Relaxed structures: amorphous La64Zr36 oxynitride with 10% N

A learned potential made each cell by melting and quenching, and DFT then relaxed it at 0 K.

A cell of the glass, with its volume free (La24N6O55Zr14), relaxed in r2SCAN+rVV10:
99
Lattice="11.5142 0 0 0 11.5142 0 0 0 11.5142" pbc="T T T"
O 6.844 8.821 0.078
O 3.284 2.587 0.262
O 6.227 2.794 0.317
La 4.666 4.702 0.521
La 4.929 0.842 0.641
Zr 8.067 10.628 0.648
La 1.028 10.169 0.85
La 11.109 4.848 1.028
O 1.909 5.216 1.022
O 3.965 6.919 1.092
Zr 7.558 7.11 1.295
O 8.857 0.992 1.428
O 0.139 2.425 1.5
O 1.063 7.868 1.486
La 4.546 9.059 1.687
La 8.019 3.627 1.778
N 9.146 6.034 1.949
O 8.717 8.968 1.884
O 6.463 10.933 1.944
O 6.422 5.333 2.02
O 3.062 11.101 2.039
La 2.261 3.086 2.288
Zr 2.156 6.511 2.828
O 6.394 7.95 2.807
O 4.51 1.854 2.941
La 10.549 7.838 2.858
O 11.395 10.275 2.946
La 10.633 1.049 3.164
O 0.28 5.513 3.204
N 3.372 4.951 3.426
O 9.55 3.155 3.52
O 3.649 7.866 3.612
La 7.441 9.808 3.822
Zr 3.379 0.314 3.929
La 5.391 6.184 3.91
O 1.681 1.728 4.089
O 5.01 10.662 4.387
O 1.085 7.583 4.609
La 6.121 1.918 4.711
O 9.42 8.687 4.925
La 10.19 4.618 5.093
O 5.712 4.245 5.221
O 2.323 10.677 5.218
O 7.581 0.165 5.337
O 10.717 0.398 5.392
La 0.175 9.738 5.481
La 3.202 3.969 5.565
La 4.006 8.968 5.715
N 4.032 1.555 5.855
O 8.119 3.247 5.926
O 6.738 8.757 5.863
O 8.254 6.04 5.978
O 0.982 4.904 6.125
La 1.314 1.206 6.427
O 3.453 6.263 6.429
Zr 1.407 6.892 6.478
Zr 8.586 7.995 6.632
La 9.182 1.446 6.804
O 11.064 2.849 6.843
Zr 6.968 4.648 6.857
O 10.91 7.764 7.006
Zr 6.675 10.694 6.988
O 2.165 8.653 7.104
O 6.484 1.225 7.646
O 5.046 3.936 7.734
O 0.603 10.941 7.709
Zr 4.441 1.944 7.823
N 8.249 9.834 7.842
O 4.988 9.957 7.787
O 6.181 6.389 7.881
N 2.348 2.843 8.03
Zr 0.558 4.057 8.181
Zr 4.271 5.897 8.323
O 10.283 5.118 8.368
O 1.289 6.109 8.551
O 7.729 4.028 8.657
O 8.86 7.335 8.805
Zr 10.966 7.066 8.997
La 2.778 10.071 9.027
O 9.389 1.096 9.123
La 10.35 10.338 9.071
O 4.115 7.685 9.243
La 6.486 8.275 9.441
N 3.897 0.877 9.509
La 7.291 2.002 9.833
Zr 8.731 5.295 9.883
O 0.472 8.633 9.86
Zr 2.277 2.054 10.089
O 0.484 3.286 10.085
O 3.679 5.124 10.053
O 1.116 0.433 10.531
O 10.463 6.199 10.757
O 6.886 11.484 10.78
O 7.19 6.174 10.9
La 2.318 7.053 10.916
La 10.541 1.602 11.113
O 9.068 3.667 11.16
O 3.022 9.409 11.266
O 10.036 10.654 11.318

A cell of the glass, with its volume free (La24N6O53Zr13), relaxed in r2SCAN+rVV10:
96
Lattice="11.3875 0 0 0 11.3875 0 0 0 11.3875" pbc="T T T"
O 0.159 8.176 0.519
La 2.535 7.8 0.628
La 8.309 3.903 0.706
O 4.696 6.553 0.835
O 6.316 9.239 0.764
La 7.836 0.184 1.031
O 10.42 2.554 0.967
Zr 6.673 7.263 1.054
O 5.478 0.72 1.236
Zr 10.127 6.821 1.215
O 3.407 10.196 1.197
O 5.885 3.909 1.278
Zr 0.545 4.154 1.319
O 9.565 10.137 1.385
Zr 3.119 0.801 1.556
O 3.589 2.845 1.663
N 1.946 5.659 1.795
Zr 3.862 4.868 1.984
O 8.153 6.197 2.094
La 0.34 9.985 2.287
O 1.331 0.761 2.45
O 8.026 2.207 2.367
O 10.319 5.057 2.502
La 5.198 10 2.887
O 6.272 7.871 2.994
O 10.552 7.761 3.067
O 0.773 3.352 3.153
O 2.366 8.477 3.206
La 10.337 1.926 3.264
La 5.847 2.621 3.368
O 4.036 0.784 3.536
O 7.252 10.937 3.521
La 8.713 9.077 3.753
N 4.113 4.768 3.96
O 10.351 10.928 4.018
Zr 8.882 5.4 4.057
La 1.121 6.114 4.051
La 2.136 2.122 4.528
O 6.967 4.749 4.459
O 9.145 3.424 4.898
La 5.632 6.669 4.874
O 8.165 7.114 5.135
Zr 2.74 8.851 5.092
O 10.496 5.719 5.283
O 4.811 9.357 5.292
La 8.289 0.711 5.529
O 0.035 1.69 5.535
O 6.362 1.977 5.485
O 1.535 4.299 5.607
O 2.322 10.854 5.612
N 3.158 6.912 5.848
O 0.797 8.464 5.77
Zr 3.416 4.8 6.23
O 8.948 9.796 6.167
La 4.582 0.335 6.281
La 0.166 10.868 6.437
O 3.583 2.563 6.478
La 10.823 3.745 6.637
La 7.197 3.873 6.698
La 10.14 7.523 6.7
O 5.359 5.201 6.986
O 6.803 0.063 7.251
O 8.729 2.023 7.568
La 7.079 9.189 7.566
O 8.668 5.326 7.965
O 0.15 6.224 8.143
La 2.053 7.542 8.054
O 2.808 4.879 8.171
O 1.127 0.799 8.43
O 3.823 11.337 8.432
N 0.582 9.4 8.497
O 8.965 8.226 8.624
La 2.828 2.475 8.744
O 0.321 3.387 8.725
O 6.4 7.306 8.814
Zr 7.809 0.9 9.032
Zr 1.909 10.58 9.403
La 4.716 5.752 9.526
Zr 8.161 6.541 9.47
O 7.084 10.428 9.62
O 4.699 3.53 9.77
Zr 0.711 5.1 9.756
O 3.241 8.945 9.84
O 9.439 0.291 10.004
O 2.284 6.379 10.17
La 11.242 1.702 10.352
La 10.175 9.441 10.356
La 4.933 10.435 10.53
N 7.131 2.004 10.621
O 3.538 1.152 10.88
O 6.973 5.641 10.853
O 1.482 3.504 11.015
O 0.786 10.953 11.046
N 10.599 5.3 11.199
O 8.673 7.63 11.334
Zr 5.238 2.468 11.372

A cell of the glass, with its volume free (La24N6O55Zr14), relaxed in r2SCAN+rVV10:
99
Lattice="11.6503 0 0 0 11.6503 0 0 0 11.6503" pbc="T T T"
O 2.204 8.399 0.137
N 1.323 11.404 0.085
O 5.224 4.682 0.172
La 5.824 2.467 0.361
La 4.547 8.546 0.603
O 9.18 8.266 0.986
La 10.598 10.521 0.981
O 7.832 0.785 1.073
O 9.617 4.901 1.132
O 6.346 6.783 1.251
O 4.485 0.768 1.482
N 0.866 6.225 1.525
Zr 10.501 6.743 1.471
La 9.404 2.551 1.631
Zr 1.434 4.208 1.591
Zr 2.647 11.623 1.662
O 1.865 2.088 1.893
O 6.315 9.71 1.931
O 10.909 0.816 2.249
O 3.745 7.099 2.243
O 11.579 8.826 2.228
O 3.279 4.42 2.349
Zr 5.104 5.484 2.296
Zr 1.768 7.954 2.273
O 3.147 9.717 2.251
O 5.996 3.623 2.795
O 11.564 3.56 2.932
La 7.721 7.986 3.007
O 9.149 10.1 3.105
La 7.325 11.491 3.16
O 9.795 6.713 3.328
La 3.876 2.357 3.417
O 2.126 0.238 3.622
Zr 0.535 1.615 3.594
N 8.679 2.494 4.014
O 5.76 6.581 3.962
O 5.713 1.11 4.321
O 1.847 8.055 4.307
La 4.268 8.691 4.31
La 10.031 4.656 4.461
La 10.678 9.284 4.59
Zr 6.9 2.927 4.836
O 11.481 0.322 5.028
O 6.55 9.988 4.99
O 2.091 2.456 5.081
O 4.739 3.656 5.255
O 8.666 8.039 5.32
O 7.701 4.657 5.79
O 3.905 10.431 5.75
O 11.046 3.177 5.969
Zr 5.567 0.025 6.132
La 9.605 1.291 6.103
La 5.463 5.741 6.209
La 1.944 11.518 6.156
O 7.191 1.531 6.384
O 11.049 5.853 6.419
O 3.884 7.467 6.379
O 9.267 10.607 6.361
O 0.492 9.547 6.526
Zr 7.73 9.264 6.615
Zr 3.307 2.977 6.669
La 1.577 7.455 6.722
N 4.054 1.17 7.012
O 6.698 7.532 7.287
La 8.798 6.211 7.399
Zr 0.083 4.226 7.568
O 6.217 10.482 7.703
O 4.27 4.399 7.764
O 9.235 8.483 8.031
O 1.688 2.968 8.087
La 10.831 10.335 8.276
O 10.465 0.977 8.36
O 1.349 5.671 8.385
La 4.718 8.472 8.527
O 10.145 4.218 8.764
O 2.23 8.441 8.803
O 1.714 11.425 8.861
La 4.284 0.561 9.283
La 8.736 1.452 9.818
N 8.054 5.938 9.786
La 3.448 4.524 9.855
N 4.507 6.702 10.053
O 6.384 0.924 10.22
La 0.949 1.79 10.338
La 9.048 8.194 10.327
O 11.554 9.149 10.291
Zr 1.869 9.952 10.326
O 4.052 10.12 10.408
O 3.749 2.316 10.524
La 1.15 6.803 10.466
O 9.038 10.772 10.515
O 6.635 8.411 10.637
Zr 9.406 4.688 10.664
Zr 6.287 6.257 10.878
O 10.577 6.448 10.916
O 10.494 2.368 11.092
O 7.949 3.31 11.156
O 1.437 4.147 11.227
La 6.866 10.651 11.408

A cell of the glass, with its volume free (La24N6O53Zr13), relaxed in r2SCAN+rVV10:
96
Lattice="11.47 0 0 0 11.47 0 0 0 11.47" pbc="T T T"
La 5.933 4.75 0.144
La 11.287 0.713 0.173
O 7.74 2.981 0.189
Zr 10.299 4.592 0.238
La 3.85 7.799 0.179
La 0.041 7.914 0.156
La 7.396 0.43 0.306
La 3.619 0.592 0.402
N 4.177 3.041 0.371
Zr 2.326 3.935 0.391
O 6.329 7.059 0.641
O 2.801 9.876 0.618
N 3.526 5.686 0.994
O 1.658 2.069 1.11
O 6.225 9.976 1.111
N 9.231 10.626 1.196
O 9.805 6.287 1.482
La 8.159 8.257 1.519
O 10.252 3.095 1.635
O 1.256 7.628 2.099
O 1.298 4.497 2.286
O 6.342 4.367 2.549
O 0.383 11.309 2.524
O 6.629 1.266 2.562
O 3.934 0.32 2.663
Zr 2.516 6.048 2.708
La 8.242 2.906 2.829
La 4.553 2.753 2.953
La 2.218 9.885 2.991
Zr 9.908 10.765 3.032
La 0.445 2.338 3.161
La 5.864 10.575 3.338
N 9.849 8.72 3.523
O 3.714 7.696 3.585
La 10.868 6.507 3.675
O 7.026 8.158 3.681
O 9.81 1.226 3.91
O 3.747 4.833 3.94
La 5.693 6.247 3.876
O 8.06 10.629 4.224
O 2.512 2.124 4.439
O 10.973 4.145 4.585
O 1.501 6.258 4.715
O 1.392 8.855 4.851
Zr 8.513 8.638 5.038
O 3.863 10.648 5.187
O 8.205 3.107 5.336
O 5.209 2.281 5.516
Zr 2.894 7.504 5.612
La 2.067 4.221 5.694
O 9.53 6.968 5.658
Zr 3.595 1.136 5.848
La 8.565 0.633 5.949
O 6.126 5.291 5.92
O 4.947 7.81 6.123
Zr 9.985 3.911 6.315
Zr 6.571 3.498 6.599
La 0.027 8.923 6.592
O 9.344 9.865 6.581
O 6.448 10.506 6.674
Zr 4.607 9.655 6.864
N 3.146 5.905 7.03
O 10.087 2.096 7.155
O 2.511 2.301 7.163
O 2.605 8.846 7.202
O 0.245 4.314 7.375
O 8.614 4.639 7.635
O 4.191 0.34 7.677
O 7.177 1.643 7.736
Zr 5.162 6.065 7.738
O 0.35 10.807 7.926
O 7.183 7.113 8.158
N 5.689 4.123 8.382
O 10.885 7.304 8.368
Zr 6.121 0.043 8.531
La 0.562 2.054 8.524
Zr 9.029 6.475 8.671
La 1.484 5.942 8.902
O 4.867 9.674 8.911
La 4.024 2.618 9.125
La 9.72 10.135 9.171
La 2.106 10.075 9.327
La 8.563 2.876 9.459
O 4.793 6.706 9.642
O 7.43 10.517 9.652
O 2.208 3.867 9.788
La 6.555 8.344 10.013
O 1.976 0.828 10.06
O 9.521 0.765 10.056
O 5.482 0.968 10.209
O 1.932 7.835 10.238
O 8.92 8.026 10.222
O 8.948 5.21 10.259
O 10.824 3.081 10.353
O 0.051 10.037 10.637
O 0.484 5.553 11.174

A cell of the glass, with its volume free (La24N6O55Zr14), relaxed in r2SCAN+rVV10:
99
Lattice="11.4918 0 0 0 11.4918 0 0 0 11.4918" pbc="T T T"
La 9.275 2.94 0.189
Zr 5.904 8.034 0.303
Zr 2.855 8.987 0.339
La 0.587 6.023 0.377
O 0.71 1.419 0.452
O 4.896 6.141 0.469
Zr 2.945 0.673 0.632
O 8.233 0.633 0.717
O 4.932 0.242 0.986
O 10.171 7.653 1.127
O 10.915 10.605 1.403
O 1.797 7.67 1.581
La 8.794 9.87 1.63
O 5.136 3.151 1.663
O 4.542 8.671 1.739
La 6.596 4.94 1.872
O 7.186 7.499 1.894
O 2.178 10.43 2.018
O 8.04 3.236 2.115
O 10.941 4.868 2.248
La 6.677 1.345 2.406
O 2.561 4.569 2.384
O 2.689 1.662 2.479
La 3.622 6.68 2.749
La 0.226 0.984 2.814
La 9.251 6.338 2.799
La 0.526 8.848 3.127
Zr 3.762 3.202 3.47
O 7.733 10.921 3.498
O 4.988 4.882 3.737
La 3.488 11.132 3.826
O 9.79 1.638 3.927
O 9.191 8.298 4.012
O 5.005 1.62 4.15
La 0.814 4.846 4.196
O 7.536 5.236 4.196
O 1.67 6.898 4.21
La 6.609 8.928 4.308
O 10.929 10.646 4.262
O 4.843 7.377 4.638
O 1.991 9.596 4.831
O 1.532 0.747 4.888
Zr 9.201 11.465 5.075
La 8.946 3.561 5.169
N 2.773 3.621 5.279
O 10.177 5.954 5.307
O 5.189 10.402 5.342
Zr 5.852 5.703 5.421
O 8.104 1.516 6.05
O 11.383 3.277 5.984
Zr 9.285 7.675 5.975
O 7.149 7.221 6.072
La 2.848 7.797 6.146
O 8.186 9.799 6.148
Zr 0.69 10.635 6.19
Zr 1.633 2.217 6.345
La 5.831 0.985 6.351
O 5.922 3.848 6.579
O 10.883 8.775 6.588
N 10.372 11.489 6.83
O 4.265 5.859 6.86
O 3.831 1.832 7.119
Zr 3.978 3.854 7.32
O 1.531 0.525 7.51
O 8.894 4.122 7.527
O 1.49 6.599 7.716
O 1.695 9.431 7.656
O 4.337 8.556 7.837
La 11.295 4.907 7.941
La 6.511 9.026 7.948
O 1.761 3.399 8.136
O 8.81 7.995 8.097
Zr 9.691 9.95 8.067
La 9.413 1.774 8.244
O 5.572 11.213 8.416
La 3.258 10.982 8.683
O 8.268 11.099 8.854
Zr 0.784 8.067 9.004
La 7.166 4.595 9.057
O 4.72 4.386 9.2
La 4.045 6.814 9.285
O 11.12 0.879 9.634
O 10.717 3.435 9.701
O 10.985 6.504 9.709
O 6.498 7.101 9.77
N 10.731 9.389 9.8
O 7.67 2.438 9.884
Zr 1.122 2.418 10.009
N 3.11 1.801 10.445
N 2.095 7.591 10.44
La 6.659 0.216 10.487
La 8.998 7.438 10.454
O 4.533 8.981 10.594
N 2.066 10.61 10.808
O 1.597 4.18 10.92
Zr 0.058 10.937 10.958
O 8.248 5.056 11.241
O 7.418 9.38 11.266
La 3.795 3.907 11.397

A cell of the glass, with its volume free (La24N6O53Zr13), relaxed in r2SCAN+rVV10:
96
Lattice="11.4746 0 0 0 11.4746 0 0 0 11.4746" pbc="T T T"
O 4.234 9.547 0.274
O 7.632 3.482 0.549
O 3.757 6.83 0.477
La 0.267 7.398 0.5
Zr 0.384 10.819 0.577
O 4.416 1.712 0.832
La 3.111 4.476 0.952
O 5.347 4.674 1.061
O 6.794 8.724 1.106
O 9.436 7.641 1.234
O 9.997 2.783 1.321
O 0.706 4.479 1.342
N 8.879 10.777 1.415
La 5.926 11.008 1.366
La 9.377 5.091 1.715
N 1.114 9.096 1.942
La 2.936 0.784 2.431
La 3.269 8.174 2.388
Zr 8.557 8.979 2.474
O 0.51 0.173 2.557
La 6.218 3.345 2.635
O 2.67 3.122 2.848
La 9.686 1.038 3.015
O 4.254 10.261 2.979
O 7.681 5.151 3.305
O 2.208 6.027 3.292
Zr 0.979 4.329 3.485
O 5.216 1.527 3.728
O 10.651 5.408 3.663
Zr 0.493 9.884 3.761
O 11.122 2.734 3.939
O 7.315 8.106 3.927
O 10.098 9.084 3.871
O 7.413 10.914 4.015
O 8.001 2.33 4.076
O 5.059 4.676 4.397
Zr 6.468 6.24 4.463
O 4.687 7.43 4.514
O 2.252 0.906 4.829
La 5.556 9.543 4.824
O 1.948 9.226 4.963
O 10.846 11.453 5.021
Zr 6.735 1.102 5.125
La 3.739 2.766 5.208
La 9.467 4.581 5.392
Zr 0.406 1.657 5.474
N 1.641 3.942 5.493
La 2.976 6.194 5.54
La 8.941 9.83 5.888
O 7.592 6.005 6.04
O 5.118 0.028 6.158
O 6.434 2.762 6.452
O 7.93 0.377 6.625
O 10.443 2.632 6.631
La 2.787 10.952 6.71
O 6.824 9.108 6.854
O 1.19 1.161 7.393
O 4.863 5.607 7.482
O 3.715 2.758 7.64
N 10.48 5.358 7.597
O 1.848 6.153 7.596
O 10.319 9.562 7.603
La 0.893 3.873 7.805
La 8.521 2.24 7.893
Zr 5.431 3.664 7.944
La 6.804 7.094 8.108
La 0.061 7.773 8.321
O 1.607 9.746 8.321
La 6.315 10.907 8.499
O 7.499 4.621 8.787
O 3.947 11.043 8.92
La 11.259 11.353 8.87
O 8.896 0.277 9.172
Zr 9.421 5.24 9.261
O 9.129 7.243 9.342
O 6.33 2.414 9.386
La 3.35 6.166 9.37
O 4.275 8.213 9.354
O 10.028 3.116 9.622
O 6.736 8.879 9.692
O 4.394 4.071 10.019
Zr 2.784 9.641 10.038
La 3.565 1.629 10.12
O 1.657 7.62 10.142
O 1.696 3.318 10.37
O 6.187 6.265 10.389
La 8.765 9.232 10.723
N 11.156 9.456 10.684
Zr 6.278 4.288 10.776
O 6.695 11.41 10.833
O 10.536 5.261 11.01
O 11.038 1.067 11.093
N 2.121 11.312 11.13
La 8.555 1.357 11.194
Zr 5.46 8.043 11.153
Zr 11.341 3.214 11.283
